Relaxed surfaces of YZr2 (P6/mmm)

Miller indices refer to the conventional cell with roughly a = 5.3 Å, c = 3.3 Å. A slab's termination, or an adsorbate's site, needn't be the most stable one. Unless it was free, the lattice is the bulk crystal's, which may come from another functional.

A (10-11) slab (6 Y and 12 Zr atoms), relaxed in r2SCAN:
18
Lattice="5.157 0 0 2.5785 5.5813 0 0 0 29.5854" pbc="T T F"
Zr 5.157 1.431 7.881
Y 2.579 3.66 8.034
Zr 2.579 0.376 8.574
Zr 5.157 3.41 10.316
Y 2.579 5.551 10.824
Zr 2.579 2.222 11.197
Zr 5.157 5.419 13.003
Y 5.157 2.022 13.453
Zr 2.579 4.2 13.909
Zr 2.579 1.823 15.676
Y 5.157 4.001 16.132
Zr 5.157 0.604 16.582
Zr 2.579 3.8 18.388
Y 2.579 0.472 18.762
Zr 5.157 2.613 19.27
Zr 5.157 0.066 21.011
Y 2.579 2.362 21.551
Zr 5.157 4.592 21.705

A (0001) slab (5 Y and 10 Zr atoms), relaxed in r2SCAN with the first 6 atoms held:
15
Lattice="5.157 0 0 -2.5785 4.4661 0 0 0 30.363" pbc="T T F"
Y 0 0 12.671
Zr 2.579 1.489 14.345
Zr 0 2.977 14.345
Y 0 0 16.018
Zr 2.579 1.489 17.692
Zr 0 2.977 17.692
Zr 2.579 1.489 7.872
Zr 0 2.977 7.872
Y 0 0 9.262
Zr 2.579 1.489 11.025
Zr 0 2.977 11.025
Y 0 0 19.388
Zr 2.579 1.489 20.99
Zr 0 2.977 20.99
Y 0 0 22.694

A (11-22) slab (10 Y and 20 Zr atoms), relaxed in r2SCAN:
30
Lattice="6.1481 0 0 0 8.9322 0 0 0 27.9347" pbc="T T F"
Y 4.054 4.466 7.716
Zr 0.943 3.077 7.826
Zr 0.943 5.855 7.826
Y 1.859 0 8.965
Zr 4.99 1.516 9.107
Zr 4.99 7.416 9.107
Zr 2.749 2.968 10.469
Y 5.763 4.466 10.515
Zr 2.749 5.964 10.469
Y 3.637 0 11.847
Zr 0.587 1.467 11.832
Zr 0.587 7.466 11.832
Zr 4.571 2.966 13.283
Y 1.501 4.466 13.28
Zr 4.571 5.966 13.283
Y 5.448 0 14.655
Zr 2.378 1.5 14.652
Zr 2.378 7.433 14.652
Zr 0.214 2.999 16.103
Y 3.313 4.466 16.088
Zr 0.214 5.933 16.103
Y 1.186 0 17.42
Zr 4.201 1.498 17.466
Zr 4.201 7.434 17.466
Zr 1.959 2.95 18.828
Zr 1.959 5.982 18.828
Y 5.09 4.466 18.969
Zr 6.006 1.389 20.108
Zr 6.006 7.543 20.108
Y 2.895 0 20.219

A (11-21) slab (16 Y and 32 Zr atoms), relaxed in r2SCAN:
48
Lattice="6.1481 0 0 0.6808 12.2774 0 0 0 31.6417" pbc="T T F"
Zr 5.523 11.345 7.733
Zr 1.909 11.878 7.748
Y 3.958 2.161 8.667
Y 4.105 8.538 8.661
Zr 1.171 9.63 9.68
Zr 1.018 3.322 9.795
Zr 3.028 5.265 9.776
Zr 3.583 11.535 9.905
Y 6.136 6.443 10.641
Y 5.902 0.379 10.679
Zr 3.097 7.553 11.618
Zr 4.923 3.422 11.671
Zr 5.24 9.552 11.71
Zr 2.78 1.519 11.856
Y 1.786 4.612 12.795
Y 2.153 10.7 12.794
Zr 4.896 5.682 13.744
Zr 5.246 11.78 13.734
Zr 0.57 1.55 13.777
Zr 0.892 7.691 13.754
Y 3.663 2.668 14.834
Y 3.983 8.776 14.806
Zr 0.56 3.736 15.844
Zr 2.726 5.787 15.839
Zr 0.919 9.855 15.803
Zr 3.085 11.907 15.798
Y 5.449 0.697 16.808
Y 5.81 6.867 16.836
Zr 2.394 1.816 17.865
Zr 4.547 3.863 17.908
Zr 2.753 7.952 17.888
Zr 4.897 9.961 17.898
Y 1.492 4.943 18.848
Y 1.859 11.03 18.847
Zr 0.184 1.847 19.786
Zr 4.553 6.091 19.932
Zr 0.548 8.089 20.024
Zr 4.87 12.221 19.97
Y 3.21 2.987 20.963
Y 3.657 9.2 21.001
Zr 6.21 4.107 21.737
Zr 1.946 0.043 21.847
Zr 0.617 10.378 21.866
Zr 2.474 6.013 21.962
Y 5.154 1.204 22.975
Y 5.688 7.105 22.981
Zr 1.736 3.765 23.894
Zr 4.27 4.298 23.909

A (10-12) slab (20 Y and 40 Zr atoms), relaxed in r2SCAN:
60
Lattice="5.157 0 0 0 19.0776 0 0 0 30.9723" pbc="T T F"
Y 0 18.914 7.825
Zr 0 3.225 8.355
Zr 0 13.051 8.523
Zr 2.579 2.075 8.829
Zr 2.579 11.894 8.882
Y 2.579 15.164 9.023
Y 2.579 5.383 9.142
Zr 2.579 8.814 9.806
Zr 2.579 18.35 9.897
Zr 0 7.38 10.319
Zr 0 16.878 10.343
Y 0 10.698 10.74
Y 0 1.122 10.871
Zr 0 4.547 11.266
Zr 0 14.125 11.346
Zr 2.579 3.177 11.82
Zr 2.579 12.759 11.836
Y 2.579 6.529 12.297
Y 2.579 16.09 12.383
Zr 2.579 9.91 12.846
Zr 2.579 0.39 12.962
Zr 0 8.511 13.373
Zr 0 18.045 13.469
Y 0 2.364 13.94
Y 0 11.892 13.914
Zr 0 5.728 14.388
Zr 0 15.276 14.465
Zr 2.579 4.328 14.929
Zr 2.579 13.867 14.979
Y 2.579 7.71 15.439
Y 2.579 17.241 15.534
Zr 2.579 1.545 16.043
Zr 2.579 11.084 15.993
Zr 0 9.675 16.507
Zr 0 0.145 16.584
Y 0 3.509 17.032
Y 0 13.059 17.058
Zr 0 6.906 17.503
Zr 0 16.44 17.599
Zr 2.579 5.483 18.01
Zr 2.579 15.041 18.126
Y 2.579 8.861 18.59
Y 2.579 18.422 18.675
Zr 2.579 12.192 19.137
Zr 2.579 2.697 19.152
Zr 0 10.826 19.627
Zr 0 1.326 19.707
Y 0 4.751 20.102
Y 0 14.253 20.233
Zr 0 8.073 20.63
Zr 0 17.571 20.653
Zr 2.579 6.601 21.075
Zr 2.579 16.137 21.166
Y 2.579 0.49 21.83
Y 2.579 9.787 21.95
Zr 2.579 3.798 22.144
Zr 2.579 13.057 22.091
Zr 0 11.9 22.449
Zr 0 2.648 22.617
Y 0 6.037 23.147

A (20-21) slab (8 Y and 16 Zr atoms), relaxed in r2SCAN:
24
Lattice="5.157 0 0 2.5785 8.0476 0 0 0 28.9226" pbc="T T F"
Zr 2.579 0.022 7.817
Y 2.579 5.262 7.962
Zr 5.157 2.741 8.254
Zr 2.579 2.265 9.657
Y 2.579 8.038 9.888
Zr 5.157 5.861 9.95
Zr 2.579 5.028 11.329
Y 5.157 2.782 11.696
Zr 2.579 0.543 12.021
Zr 2.579 7.801 13.254
Y 5.157 5.581 13.496
Zr 2.579 3.354 13.834
Zr 5.157 2.521 15.089
Y 2.579 0.294 15.426
Zr 2.579 6.122 15.669
Zr 5.157 5.333 16.901
Y 2.579 3.094 17.227
Zr 5.157 0.848 17.594
Zr 2.579 0.014 18.972
Y 2.579 5.885 19.034
Zr 5.157 3.611 19.265
Zr 2.579 3.134 20.668
Y 5.157 0.613 20.961
Zr 5.157 5.853 21.106
